Relaxed point defects in SrBaSeTe (R3m)

Each is one defect in a periodic cell, named by the atoms that it adds and removes. Nearby atoms may have rearranged, and its site needn't be the most stable one. Unless it was free, the lattice is the bulk crystal's, which may come from another functional.

Se in place of one Ba atom (Ba11Se13Sr12Te12, charge -4), relaxed in r2SCAN+rVV10:
48
Lattice="-9.3635 2.703 -7.685 -2.3409 -9.4605 -7.685 -11.7044 1.3515 7.685" pbc="T T T"
Ba -11.686 -3.984 -11.806
Te -7.008 -6.73 -9.773
Te -11.716 -6.718 -9.69
Te -14.05 -2.696 -9.671
Te -9.35 -2.654 -9.7
Sr -18.723 -5.405 -7.709
Sr -14.028 -5.423 -7.674
Sr -9.38 -5.408 -7.708
Sr -11.692 -1.337 -7.737
Sr -7.058 -1.448 -7.631
Se -8.813 -8.031 -6.387
Se -11.709 -3.92 -6.12
Se -4.609 -8.104 -5.993
Se -7.011 -4.066 -5.974
Se -21.076 -4.026 -5.974
Se -16.362 -4.014 -6.013
Se -14.039 0.006 -6.033
Se -9.44 -0.043 -5.919
Ba -16.279 -6.744 -4.151
Ba -18.741 -2.66 -4.164
Ba -16.576 1.667 -4.168
Ba -7.115 -6.766 -4.123
Ba -13.999 -2.751 -4.113
Ba -9.45 -2.818 -4.07
Ba -4.647 -2.7 -4.101
Ba -7.042 1.338 -4.139
Ba -11.758 1.361 -4.099
Te -16.472 -1.35 -2.062
Te -2.236 -1.373 -2.028
Te -7.039 -1.343 -1.994
Te -14.083 2.738 -2.019
Te -14.052 -5.394 -1.94
Te -9.352 -5.428 -1.92
Te -11.706 -1.325 -1.95
Te -18.715 2.558 -1.512
Sr -14.229 -0.054 -0.153
Sr -4.519 -0.057 -0.168
Sr -16.393 -4.07 -0.079
Sr -11.705 -4.066 -0.083
Sr -14.007 -8.083 -0.029
Sr -7.04 -4.032 -0.045
Sr -9.355 0.194 0.173
Se -12.229 1.394 1.313
Se -9.374 -2.795 1.591
Se -14.071 -2.693 1.644
Se -16.409 1.31 1.755
Se -9.333 1.089 2.958
Ba -11.468 -1.035 3.501

Se in place of one Ba atom (Ba11Se13Sr12Te12, charge +1, atomic moments summing to 0.6 μB), relaxed in r2SCAN+rVV10:
48
Lattice="-9.3635 2.703 -7.685 -2.3409 -9.4605 -7.685 -11.7044 1.3515 7.685" pbc="T T T"
Ba -11.711 -4.055 -11.812
Te -11.695 -6.769 -9.728
Te -6.94 -6.769 -9.732
Te -14.135 -2.744 -9.712
Te -9.319 -2.649 -9.733
Sr -11.707 -1.37 -7.82
Sr -18.669 -5.459 -7.672
Sr -13.985 -5.46 -7.717
Sr -9.417 -5.454 -7.731
Sr -4.754 -5.375 -7.701
Sr -7.016 -1.459 -7.701
Sr -16.311 -1.325 -7.687
Sr -9.424 2.648 -7.657
Se -11.701 -3.974 -6.152
Se -9.279 -8.171 -6.149
Se -4.669 -8.112 -6.072
Se -21.073 -4.075 -6.095
Se -16.38 -4.058 -6.07
Se -14.022 -0.002 -6.067
Se -9.346 -0.014 -6.07
Se -7.038 -4.082 -6.046
Ba -16.349 -6.82 -4.265
Ba -7.064 -6.838 -4.237
Ba -18.721 -2.715 -4.165
Ba -13.976 -2.724 -4.249
Ba -9.44 -2.727 -4.24
Ba -16.355 1.394 -4.246
Ba -4.697 -2.729 -4.12
Ba -11.705 1.335 -4.133
Ba -7.012 1.32 -4.126
Se -11.698 -6.777 -2.744
Te -16.38 -1.371 -2.052
Te -13.962 -5.491 -2.046
Te -9.434 -5.463 -2.035
Te -11.7 -1.409 -2.02
Te -7.094 -1.438 -2.027
Te -2.295 -1.342 -2.044
Te -14.077 2.71 -2.017
Te -18.746 2.775 -2.044
Sr -14.048 -0.019 -0.127
Sr -4.687 -0.018 -0.137
Sr -11.704 -4.001 0.015
Sr -9.367 0.054 -0.032
Se -11.79 1.286 1.541
Se -14.08 -2.736 1.607
Se -9.349 -2.719 1.615
Se -16.417 1.313 1.608
Ba -11.728 -1.312 3.419

Se in place of one Ba atom (Ba11Se13Sr12Te12, charge -1, atomic moments summing to 0.6 μB), loosely relaxed in r2SCAN+rVV10:
48
Lattice="-9.3635 2.703 -7.685 -2.3409 -9.4605 -7.685 -11.7044 1.3515 7.685" pbc="T T T"
Ba -11.693 -4.028 -11.812
Te -11.702 -6.754 -9.653
Te -14.03 -2.661 -9.698
Te -9.345 -2.662 -9.699
Te -7.07 -6.724 -9.635
Sr -18.696 -5.345 -7.752
Sr -11.687 -1.295 -7.755
Sr -9.428 -5.363 -7.675
Sr -13.969 -5.298 -7.714
Se -9.218 -8.112 -6.093
Se -11.699 -3.886 -6.13
Se -4.69 -8.089 -5.997
Se -21.061 -4.049 -6.009
Se -16.354 -4.029 -6.013
Se -7.021 -4.023 -6.025
Se -14.05 0.03 -6.015
Se -9.349 0.033 -6.025
Ba -7.081 -6.726 -4.078
Ba -13.976 -2.754 -4.118
Ba -9.42 -2.772 -4.118
Ba -18.726 -2.695 -4.139
Ba -4.651 -2.675 -4.149
Ba -16.432 1.436 -4.142
Ba -11.707 1.364 -4.121
Ba -7.016 1.358 -4.13
Ba -16.373 -6.66 -4.042
Te -9.351 -5.394 -1.957
Te -6.995 -1.354 -2.015
Te -16.414 -1.333 -2.018
Te -11.696 -1.325 -1.956
Te -2.295 -1.319 -2.024
Te -14.053 -5.382 -1.948
Te -14.009 2.708 -1.944
Te -18.709 2.777 -1.936
Sr -14.041 -8.046 -0.06
Sr -11.693 -4.091 -0.098
Sr -7.017 -4.054 -0.064
Sr -16.383 -4.048 -0.052
Sr -14.129 -0.055 -0.115
Sr -18.738 0.017 -0.051
Sr -9.296 -0.045 -0.075
Sr -4.631 -0.015 -0.077
Se -9.345 -2.744 1.633
Se -16.359 1.385 1.647
Se -11.898 1.422 1.568
Se -14.018 -2.672 1.662
Se -9.653 1.42 2.594
Ba -11.598 -1.278 3.525

Se in place of one Ba atom (Ba11Se13Sr12Te12, charge -3, atomic moments summing to 0.6 μB), relaxed in r2SCAN+rVV10:
48
Lattice="-9.3635 2.703 -7.685 -2.3409 -9.4605 -7.685 -11.7044 1.3515 7.685" pbc="T T T"
Ba -11.718 -3.998 -11.812
Te -7.006 -6.731 -9.757
Te -11.728 -6.73 -9.68
Te -14.091 -2.708 -9.707
Te -9.354 -2.633 -9.738
Sr -9.391 -5.37 -7.757
Sr -11.706 -1.341 -7.769
Sr -18.739 -5.379 -7.734
Sr -14.027 -5.404 -7.692
Sr -7.056 -1.429 -7.67
Se -8.994 -8.064 -6.433
Se -11.705 -3.928 -6.143
Se -4.684 -8.106 -5.991
Se -7.038 -4.066 -6
Se -21.09 -4.036 -5.987
Se -16.367 -4.021 -6.022
Se -14.03 -0.002 -6.042
Se -9.418 -0.022 -5.967
Ba -16.295 -6.731 -4.152
Ba -18.737 -2.674 -4.164
Ba -7.225 -6.785 -4.135
Ba -13.978 -2.771 -4.111
Ba -9.453 -2.794 -4.084
Ba -4.678 -2.695 -4.117
Ba -7.044 1.34 -4.125
Ba -11.737 1.354 -4.103
Ba -16.45 1.482 -4.148
Te -2.26 -1.362 -2.05
Te -16.438 -1.367 -2.03
Te -7.062 -1.342 -1.996
Te -14.073 2.728 -1.997
Te -14.057 -5.406 -1.939
Te -9.378 -5.394 -1.909
Te -11.692 -1.316 -1.939
Te -18.759 2.599 -1.643
Sr -4.566 -0.051 -0.17
Sr -16.392 -4.071 -0.061
Sr -11.721 -4.056 -0.073
Sr -7.039 -4.035 -0.062
Sr -14.164 -0.033 -0.114
Sr -14.057 -8.071 -0.025
Sr -9.351 0.183 0.222
Se -12.064 1.372 1.398
Se -9.366 -2.758 1.614
Se -14.058 -2.677 1.666
Se -16.417 1.342 1.7
Se -9.018 1.131 3.264
Ba -11.473 -1.065 3.498

Se in place of one Sr atom (Ba12Se13Sr11Te12, charge +2), loosely relaxed in r2SCAN+rVV10:
48
Lattice="-9.3635 2.703 -7.685 -2.3409 -9.4605 -7.685 -11.7044 1.3515 7.685" pbc="T T T"
Ba -11.716 -4.1 -11.901
Te -11.73 -6.768 -9.703
Te -7.03 -6.77 -9.725
Te -14.003 -2.655 -9.711
Te -9.38 -2.696 -9.721
Sr -14.061 -5.411 -7.801
Sr -9.386 -5.416 -7.796
Sr -18.699 -5.36 -7.723
Sr -4.759 -5.409 -7.727
Sr -11.681 -1.415 -7.72
Sr -7.073 -1.409 -7.723
Se -4.68 -8.128 -6.133
Se -21.092 -4.063 -6.144
Se -14.076 -0.01 -6.051
Se -9.385 -0.01 -6.112
Se -9.394 -8.12 -6.032
Se -16.369 -4.058 -6.04
Se -11.736 -4.074 -6.031
Se -7.033 -4.061 -6.039
Ba -16.425 -6.756 -4.208
Ba -11.686 -6.748 -4.215
Ba -18.75 -2.713 -4.165
Ba -14.066 -2.671 -4.197
Ba -4.711 -2.716 -4.214
Ba -16.376 1.328 -4.192
Ba -11.684 1.364 -4.204
Ba -7.076 1.369 -4.22
Ba -7.016 -6.76 -4.141
Ba -9.366 -2.7 -4.139
Te -9.387 -5.422 -2.022
Te -16.416 -1.362 -2.021
Te -11.746 -1.406 -2.027
Te -6.966 -1.332 -2.028
Te -14.112 2.698 -2.026
Te -14.055 -5.756 -1.734
Te -2.05 -1.171 -1.726
Te -19.044 2.874 -1.733
Sr -7.025 -4.051 -0.123
Sr -14.059 -0.005 -0.104
Sr -9.379 -0.005 -0.117
Sr -11.648 -4.047 -0.036
Sr -4.731 0.056 -0.039
Se -14.058 -2.695 1.619
Se -9.359 -2.679 1.646
Se -16.389 1.341 1.618
Se -11.717 1.348 1.645
Ba -11.722 -1.383 3.473
Se -11.715 1.367 7.295

Se in place of one Sr atom (Ba12Se13Sr11Te12, charge -2), relaxed in r2SCAN+rVV10:
48
Lattice="-9.3635 2.703 -7.685 -2.3409 -9.4605 -7.685 -11.7044 1.3515 7.685" pbc="T T T"
Se -10.961 -6.395 -14.16
Ba -11.752 -4.16 -11.991
Te -7.088 -6.756 -9.758
Te -9.4 -2.762 -9.765
Te -11.72 -6.768 -9.689
Te -14.067 -2.743 -9.734
Sr -18.72 -5.493 -7.831
Sr -14.055 -5.42 -7.783
Sr -9.396 -5.422 -7.787
Sr -11.7 -1.355 -7.831
Se -9.427 -8.11 -6.09
Se -16.389 -4.06 -6.085
Se -11.739 -4.106 -6.088
Se -7.062 -4.07 -6.101
Se -14.047 -0.001 -6.123
Se -5.008 -8.003 -6.025
Se -20.687 -3.816 -5.996
Se -9.442 -0.325 -6.024
Ba -11.584 1.426 -4.362
Ba -7.115 1.346 -4.276
Ba -14.025 -2.681 -4.197
Ba -4.71 -2.725 -4.187
Ba -16.356 1.361 -4.197
Ba -16.386 -6.776 -4.107
Ba -11.772 -6.795 -4.11
Ba -7.127 -6.737 -4.136
Ba -9.403 -2.799 -4.14
Ba -18.586 -2.621 -4.056
Te -14.069 -5.341 -2.077
Te -2.394 -1.383 -2.064
Te -11.712 -1.277 -2.06
Te -18.684 2.652 -2.086
Te -13.991 2.667 -2.053
Te -9.426 -5.439 -1.961
Te -7.067 -1.365 -2.045
Te -16.336 -1.323 -1.966
Sr -11.773 -3.987 -0.155
Sr -16.407 -4.129 -0.109
Sr -7.036 -4.067 -0.113
Sr -18.807 0.027 -0.113
Sr -14.032 0.009 -0.078
Sr -9.38 -0.002 -0.097
Sr -4.681 0.006 -0.144
Se -14.063 -2.711 1.596
Se -9.369 -2.704 1.598
Se -16.401 1.341 1.598
Se -11.731 1.337 1.616
Ba -11.723 -1.345 3.575

Se in place of one Sr atom (Ba12Se13Sr11Te12, charge -4), loosely relaxed in r2SCAN+rVV10:
48
Lattice="-9.3635 2.703 -7.685 -2.3409 -9.4605 -7.685 -11.7044 1.3515 7.685" pbc="T T T"
Se -11.673 -6.744 -13.865
Ba -11.705 -4.257 -12.142
Te -7.106 -6.742 -9.8
Te -9.391 -2.78 -9.799
Te -14.044 -2.746 -9.754
Te -11.708 -6.758 -9.647
Sr -18.715 -5.42 -7.762
Sr -14.022 -5.419 -7.789
Sr -9.386 -5.418 -7.786
Sr -11.679 -1.396 -7.847
Se -14.053 -0.004 -6.154
Se -9.452 -8.092 -6.061
Se -5.246 -7.832 -6.082
Se -11.735 -4.141 -6.059
Se -7.047 -4.069 -6.093
Se -16.277 -4.05 -6.072
Se -20.49 -3.719 -6.051
Se -9.407 -0.632 -6.079
Ba -7.198 1.449 -4.451
Ba -11.513 1.458 -4.489
Ba -13.98 -2.659 -4.177
Ba -4.707 -2.718 -4.199
Ba -16.315 1.39 -4.177
Ba -16.39 -6.762 -4.096
Ba -11.778 -6.803 -4.072
Ba -7.159 -6.703 -4.079
Ba -9.383 -2.849 -4.078
Ba -18.547 -2.599 -4.083
Te -14.066 -5.327 -2.056
Te -2.394 -1.387 -2.073
Te -7.061 -1.331 -2.068
Te -18.668 2.645 -2.055
Te -16.28 -1.286 -1.969
Te -11.677 -1.27 -2.049
Te -13.966 2.685 -2.046
Te -9.421 -5.439 -1.946
Sr -4.705 0.042 -0.166
Sr -16.439 -4.096 -0.121
Sr -7.015 -4.052 -0.116
Sr -11.71 -4.035 -0.079
Sr -18.792 -0.024 -0.119
Sr -13.997 0.029 -0.079
Sr -9.362 0.028 -0.104
Se -14.046 -2.674 1.587
Se -9.303 -2.61 1.611
Se -16.362 1.336 1.588
Se -11.726 1.339 1.646
Ba -11.708 -1.354 3.588

Se in place of one Sr atom (Ba12Se13Sr11Te12, charge +1, atomic moments summing to 0.6 μB), relaxed in r2SCAN+rVV10:
48
Lattice="-9.3635 2.703 -7.685 -2.3409 -9.4605 -7.685 -11.7044 1.3515 7.685" pbc="T T T"
Ba -11.713 -4.137 -11.933
Te -11.728 -6.765 -9.683
Te -7.035 -6.782 -9.71
Te -13.987 -2.654 -9.688
Te -9.392 -2.694 -9.707
Sr -14.053 -5.402 -7.784
Sr -9.389 -5.417 -7.778
Sr -4.8 -5.441 -7.674
Sr -18.701 -5.336 -7.652
Sr -11.649 -1.434 -7.672
Sr -7.116 -1.434 -7.669
Se -14.051 0.003 -6.061
Se -9.413 -8.103 -6.021
Se -4.84 -8.039 -5.995
Se -11.728 -4.094 -6.022
Se -7.065 -4.078 -6.018
Se -20.937 -3.977 -6.002
Se -16.341 -4.039 -6.028
Se -9.386 -0.171 -5.988
Ba -16.44 -6.742 -4.21
Ba -11.696 -6.745 -4.195
Ba -4.732 -2.731 -4.213
Ba -14.045 -2.647 -4.181
Ba -16.344 1.333 -4.179
Ba -11.661 1.382 -4.224
Ba -7.105 1.389 -4.247
Ba -7.053 -6.752 -4.068
Ba -18.711 -2.69 -4.104
Ba -9.376 -2.732 -4.067
Te -9.419 -5.436 -1.956
Te -11.747 -1.394 -1.977
Te -16.389 -1.347 -1.96
Te -6.953 -1.323 -2.004
Te -14.107 2.692 -1.975
Te -14.056 -5.455 -1.905
Te -2.31 -1.336 -1.91
Te -18.793 2.728 -1.903
Sr -7.008 -4.044 -0.105
Sr -14.052 -0.001 -0.069
Sr -9.366 -0.003 -0.102
Sr -11.635 -4.064 0.032
Sr -4.727 0.094 0.011
Se -14.067 -2.713 1.624
Se -16.408 1.344 1.626
Se -9.329 -2.666 1.657
Se -11.715 1.347 1.671
Ba -11.725 -1.406 3.47
Se -11.72 1.345 6.384

Se in place of one Sr atom (Ba12Se13Sr11Te12, charge -1, atomic moments summing to 0.6 μB), relaxed in r2SCAN+rVV10:
48
Lattice="-9.3635 2.703 -7.685 -2.3409 -9.4605 -7.685 -11.7044 1.3515 7.685" pbc="T T T"
Se -11.234 -6.524 -14.145
Ba -11.757 -4.11 -11.886
Te -11.714 -6.762 -9.673
Te -7.069 -6.754 -9.743
Te -14.074 -2.732 -9.722
Te -9.385 -2.746 -9.746
Sr -18.68 -5.5 -7.868
Sr -14.056 -5.418 -7.773
Sr -9.382 -5.416 -7.779
Sr -11.712 -1.335 -7.836
Se -9.387 -8.114 -6.091
Se -16.417 -4.065 -6.085
Se -11.722 -4.07 -6.092
Se -7.043 -4.063 -6.101
Se -20.896 -3.95 -6.114
Se -14.04 0.003 -6.11
Se -4.865 -8.024 -6.046
Se -9.383 -0.194 -6.047
Ba -11.622 1.402 -4.285
Ba -7.095 -6.737 -4.161
Ba -9.383 -2.773 -4.163
Ba -14.032 -2.696 -4.192
Ba -4.692 -2.711 -4.184
Ba -7.087 1.329 -4.188
Ba -16.374 1.36 -4.193
Ba -16.374 -6.779 -4.106
Ba -11.754 -6.785 -4.119
Ba -18.651 -2.66 -4.105
Te -14.049 -5.366 -2.052
Te -2.379 -1.373 -2.051
Te -11.701 -1.283 -2.069
Te -18.692 2.68 -2.056
Te -13.987 2.671 -2.068
Te -9.396 -5.42 -1.989
Te -7.062 -1.367 -2.033
Te -16.362 -1.337 -2.014
Sr -11.764 -3.964 -0.184
Sr -16.377 -4.086 -0.134
Sr -7.037 -4.064 -0.101
Sr -18.75 0.025 -0.136
Sr -14.039 0.004 -0.088
Sr -9.378 -0.003 -0.087
Sr -4.671 -0.013 -0.148
Se -14.049 -2.719 1.601
Se -9.389 -2.725 1.601
Se -11.724 1.34 1.61
Se -16.403 1.356 1.601
Ba -11.718 -1.33 3.579

Se in place of one Sr atom (Ba12Se13Sr11Te12, charge -3, atomic moments summing to 0.6 μB), relaxed in r2SCAN+rVV10:
48
Lattice="-9.3635 2.703 -7.685 -2.3409 -9.4605 -7.685 -11.7044 1.3515 7.685" pbc="T T T"
Se -11.355 -6.588 -14.041
Ba -11.733 -4.196 -12.061
Te -7.098 -6.749 -9.777
Te -9.398 -2.771 -9.78
Te -11.71 -6.76 -9.668
Te -14.057 -2.747 -9.746
Sr -18.73 -5.451 -7.782
Sr -14.042 -5.421 -7.785
Sr -9.389 -5.418 -7.786
Sr -11.693 -1.385 -7.841
Se -9.442 -8.095 -6.077
Se -16.328 -4.052 -6.075
Se -11.735 -4.13 -6.075
Se -7.054 -4.069 -6.095
Se -14.03 0.009 -6.135
Se -5.141 -7.911 -6.047
Se -20.635 -3.794 -6.016
Se -9.43 -0.5 -6.044
Ba -11.471 1.484 -4.483
Ba -7.147 1.39 -4.363
Ba -13.995 -2.662 -4.184
Ba -4.706 -2.719 -4.19
Ba -16.326 1.377 -4.184
Ba -16.387 -6.768 -4.098
Ba -11.775 -6.798 -4.084
Ba -7.152 -6.718 -4.101
Ba -9.395 -2.836 -4.1
Ba -18.587 -2.621 -4.088
Te -14.067 -5.331 -2.064
Te -2.394 -1.383 -2.059
Te -11.689 -1.262 -2.065
Te -7.064 -1.347 -2.056
Te -18.672 2.649 -2.068
Te -13.964 2.673 -2.062
Te -16.316 -1.309 -1.975
Te -9.423 -5.44 -1.941
Sr -4.701 0.027 -0.155
Sr -16.423 -4.11 -0.118
Sr -7.018 -4.055 -0.109
Sr -11.742 -4.025 -0.101
Sr -18.8 0.001 -0.117
Sr -14.013 0.02 -0.09
Sr -9.373 0.011 -0.1
Se -14.056 -2.688 1.592
Se -9.331 -2.652 1.608
Se -16.378 1.335 1.593
Se -11.728 1.338 1.634
Ba -11.714 -1.349 3.586

Te in place of one Ba atom (Ba11Se12Sr12Te13, charge +2), relaxed in r2SCAN+rVV10:
48
Lattice="-9.3635 2.703 -7.685 -2.3409 -9.4605 -7.685 -11.7044 1.3515 7.685" pbc="T T T"
Ba -11.696 -4.057 -11.82
Te -11.688 -6.752 -9.685
Te -6.997 -6.772 -9.661
Te -14.064 -2.716 -9.658
Te -9.361 -2.679 -9.661
Sr -11.7 -1.312 -7.785
Sr -18.713 -5.416 -7.747
Sr -14.017 -5.426 -7.733
Sr -9.383 -5.42 -7.726
Se -4.67 -8.091 -6.092
Se -21.078 -4.065 -6.086
Se -16.406 -4.034 -6.082
Se -14.032 0.005 -6.059
Se -9.337 -0.004 -6.094
Se -7.012 -4.055 -6.046
Se -9.576 -7.979 -5.861
Se -11.694 -4.293 -5.871
Ba -16.408 -6.762 -4.19
Ba -7.003 -6.781 -4.154
Ba -18.749 -2.718 -4.151
Ba -14.033 -2.696 -4.172
Ba -9.368 -2.679 -4.153
Ba -16.372 1.35 -4.171
Ba -4.679 -2.706 -4.129
Ba -11.682 1.361 -4.136
Ba -7.016 1.353 -4.135
Te -11.708 -6.762 -4.014
Te -13.802 -5.559 -2.239
Te -9.617 -5.553 -2.239
Te -18.741 2.993 -2.245
Te -16.396 -1.362 -2.018
Te -7.036 -1.364 -1.97
Te -11.713 -1.342 -1.979
Te -2.316 -1.343 -2.028
Te -14.039 2.686 -1.98
Sr -16.426 -4.031 -0.055
Sr -11.704 -4.043 -0.061
Sr -18.724 -0.059 -0.051
Sr -14.09 -0.029 -0.106
Sr -4.636 -0.024 -0.103
Sr -6.984 -4.036 -0.04
Sr -9.364 0.028 -0.048
Se -14.057 -2.722 1.588
Se -9.354 -2.735 1.603
Se -16.405 1.346 1.588
Se -11.476 1.48 1.836
Ba -11.718 -1.376 3.492
Sr -11.719 1.342 7.628

Te in place of one Ba atom (Ba11Se12Sr12Te13, charge -2), loosely relaxed in r2SCAN+rVV10:
48
Lattice="-9.3635 2.703 -7.685 -2.3409 -9.4605 -7.685 -11.7044 1.3515 7.685" pbc="T T T"
Ba -11.709 -4.067 -11.822
Te -6.909 -6.808 -9.791
Te -11.677 -6.796 -9.711
Te -14.047 -2.742 -9.686
Te -9.346 -2.714 -9.724
Sr -11.703 -1.236 -7.85
Sr -9.24 -5.539 -7.829
Sr -18.736 -5.433 -7.753
Sr -7.063 -1.354 -7.72
Sr -13.954 -5.477 -7.616
Se -11.469 -3.933 -6.554
Se -9.229 -8.18 -6.169
Se -14.033 0.043 -6.058
Se -4.688 -8.133 -6.028
Se -21.067 -4.087 -6.007
Se -7.023 -4.099 -6.034
Se -16.389 -4.03 -6.048
Se -9.397 -0.05 -5.997
Te -12.387 -5.319 -4.365
Ba -16.105 -6.724 -4.223
Ba -18.728 -2.714 -4.174
Ba -7.121 -6.793 -4.11
Ba -9.537 -2.932 -4.127
Ba -4.683 -2.726 -4.142
Ba -14.128 -2.594 -4.113
Ba -11.708 1.343 -4.118
Ba -6.995 1.292 -4.149
Ba -16.435 1.479 -4.12
Te -7.064 -1.405 -2.053
Te -2.314 -1.304 -2.063
Te -11.703 -1.358 -1.996
Te -16.465 -1.346 -1.981
Te -14.018 2.686 -1.963
Te -9.274 -5.448 -1.859
Te -18.739 2.687 -1.933
Te -14.068 -5.46 -1.803
Sr -11.657 -4.082 -0.082
Sr -6.996 -4.054 -0.064
Sr -14.088 -0.055 -0.086
Sr -4.67 -0.018 -0.122
Sr -16.402 -4.061 -0.04
Sr -9.34 0.022 -0.028
Sr -21.041 3.987 -0.03
Se -11.809 1.145 1.464
Se -14.042 -2.74 1.654
Se -9.328 -2.698 1.655
Se -16.353 1.329 1.675
Ba -11.634 -1.295 3.527

Te in place of one Ba atom (Ba11Se12Sr12Te13, charge -4), loosely relaxed in r2SCAN+rVV10:
48
Lattice="-9.3635 2.703 -7.685 -2.3409 -9.4605 -7.685 -11.7044 1.3515 7.685" pbc="T T T"
Ba -11.717 -4.031 -11.798
Te -11.707 -6.761 -9.737
Te -7.018 -6.763 -9.726
Te -14.062 -2.732 -9.679
Te -9.364 -2.699 -9.719
Sr -11.692 -1.168 -7.872
Sr -18.717 -5.415 -7.738
Sr -4.735 -5.443 -7.73
Sr -7.086 -1.382 -7.722
Sr -13.811 -5.555 -7.455
Sr -9.609 -5.561 -7.425
Se -8.821 -8.359 -6.262
Se -11.673 -3.506 -6.231
Se -4.641 -8.13 -6.002
Se -21.067 -4.053 -6
Se -7.05 -4.072 -6.002
Se -16.348 -4.048 -6.022
Se -14.036 0.004 -6.017
Se -9.372 0.036 -5.996
Te -11.742 -6.833 -5.152
Ba -16.178 -6.718 -4.184
Ba -18.756 -2.715 -4.172
Ba -7.176 -6.774 -4.092
Ba -13.937 -2.825 -4.137
Ba -9.456 -2.829 -4.091
Ba -4.678 -2.711 -4.129
Ba -11.739 1.339 -4.116
Ba -7.014 1.326 -4.115
Ba -16.457 1.546 -4.15
Te -16.498 -1.404 -2.105
Te -2.211 -1.3 -2.125
Te -7.045 -1.359 -1.999
Te -11.688 -1.337 -1.954
Te -14.03 2.709 -1.956
Te -14.074 -5.37 -1.845
Te -9.317 -5.38 -1.813
Te -18.708 2.657 -1.821
Sr -14.29 -0.138 -0.205
Sr -4.486 -0.099 -0.205
Sr -11.712 -4.046 -0.058
Sr -13.986 -8.073 -0.048
Sr -6.975 -4.034 -0.024
Sr -9.358 0.25 0.199
Se -12.255 1.045 1.385
Se -14.09 -2.738 1.671
Se -9.332 -2.678 1.652
Se -16.442 1.325 1.679
Ba -11.538 -1.17 3.49

Te in place of one Ba atom (Ba11Se12Sr12Te13, charge +1, atomic moments summing to 0.6 μB), relaxed in r2SCAN+rVV10:
48
Lattice="-9.3635 2.703 -7.685 -2.3409 -9.4605 -7.685 -11.7044 1.3515 7.685" pbc="T T T"
Ba -11.704 -4.052 -11.819
Te -11.697 -6.754 -9.693
Te -7.006 -6.762 -9.705
Te -14.087 -2.725 -9.688
Te -9.344 -2.687 -9.672
Sr -11.705 -1.376 -7.77
Sr -9.375 -5.465 -7.72
Sr -18.702 -5.403 -7.732
Sr -13.997 -5.413 -7.726
Sr -7.027 -1.428 -7.714
Se -9.236 -8.18 -6.146
Se -21.067 -4.063 -6.07
Se -16.394 -4.036 -6.079
Se -14.027 -0.038 -6.058
Se -9.339 0.006 -6.098
Se -4.677 -8.101 -6.048
Se -11.696 -4.157 -5.979
Se -7.034 -4.049 -6.037
Ba -7.048 -6.797 -4.187
Ba -9.396 -2.692 -4.169
Ba -16.348 1.385 -4.214
Ba -16.358 -6.754 -4.144
Ba -18.729 -2.709 -4.146
Ba -14.016 -2.735 -4.127
Ba -4.682 -2.708 -4.132
Ba -7.018 1.348 -4.133
Ba -11.698 1.353 -4.139
Te -11.743 -6.815 -3.948
Te -9.665 -5.555 -2.232
Te -14.081 -5.391 -1.954
Te -7.043 -1.404 -2.015
Te -2.296 -1.378 -2.03
Te -16.408 -1.303 -2.015
Te -11.692 -1.329 -1.962
Te -14.04 2.7 -1.971
Sr -16.437 -4.03 -0.058
Sr -11.744 -4.037 -0.054
Sr -14.076 -0.011 -0.093
Sr -4.637 -0.03 -0.125
Sr -14.096 -8.077 -0.039
Sr -6.977 -4.043 -0.048
Sr -9.298 0.035 -0.044
Se -14.061 -2.689 1.625
Se -9.344 -2.735 1.597
Se -16.401 1.361 1.596
Se -11.488 1.452 1.807
Ba -11.709 -1.378 3.482
Te -9.396 0.324 5.442

Te in place of one Ba atom (Ba11Se12Sr12Te13, charge -1, atomic moments summing to 0.6 μB), loosely relaxed in r2SCAN+rVV10:
48
Lattice="-9.3635 2.703 -7.685 -2.3409 -9.4605 -7.685 -11.7044 1.3515 7.685" pbc="T T T"
Ba -11.702 -4.058 -11.821
Te -6.932 -6.776 -9.754
Te -11.686 -6.77 -9.69
Te -14.04 -2.729 -9.682
Te -9.357 -2.722 -9.679
Sr -9.282 -5.509 -7.78
Sr -18.749 -5.404 -7.784
Sr -11.704 -1.263 -7.82
Sr -14.036 -5.456 -7.696
Se -11.562 -3.961 -6.299
Se -9.24 -8.164 -6.156
Se -4.653 -8.113 -6.055
Se -16.406 -4.026 -6.064
Se -14.029 0.016 -6.053
Se -21.062 -4.069 -6.017
Se -7.005 -4.075 -6.043
Se -9.371 -0.049 -6.003
Te -12.557 -5.698 -4.351
Ba -16.236 -6.739 -4.239
Ba -18.73 -2.7 -4.161
Ba -14.087 -2.659 -4.165
Ba -7.109 -6.782 -4.125
Ba -9.384 -2.82 -4.104
Ba -4.655 -2.714 -4.144
Ba -11.699 1.346 -4.127
Ba -6.988 1.324 -4.142
Ba -16.424 1.466 -4.138
Te -16.413 -1.359 -2.021
Te -11.698 -1.39 -2.022
Te -7.017 -1.369 -2.031
Te -2.3 -1.309 -2.044
Te -18.729 2.699 -1.958
Te -14.029 2.687 -1.985
Te -9.329 -5.419 -1.937
Te -14.027 -5.458 -1.845
Sr -7.015 -4.054 -0.082
Sr -14.077 -0.054 -0.108
Sr -18.731 0.007 -0.067
Sr -4.652 -0.001 -0.102
Sr -11.618 -4.057 -0.048
Sr -16.422 -4.032 -0.038
Sr -9.323 0.027 -0.035
Sr -21.017 3.959 -0.022
Se -11.79 1.187 1.479
Se -14.03 -2.738 1.628
Se -9.327 -2.691 1.653
Se -16.357 1.337 1.651
Ba -11.633 -1.303 3.54
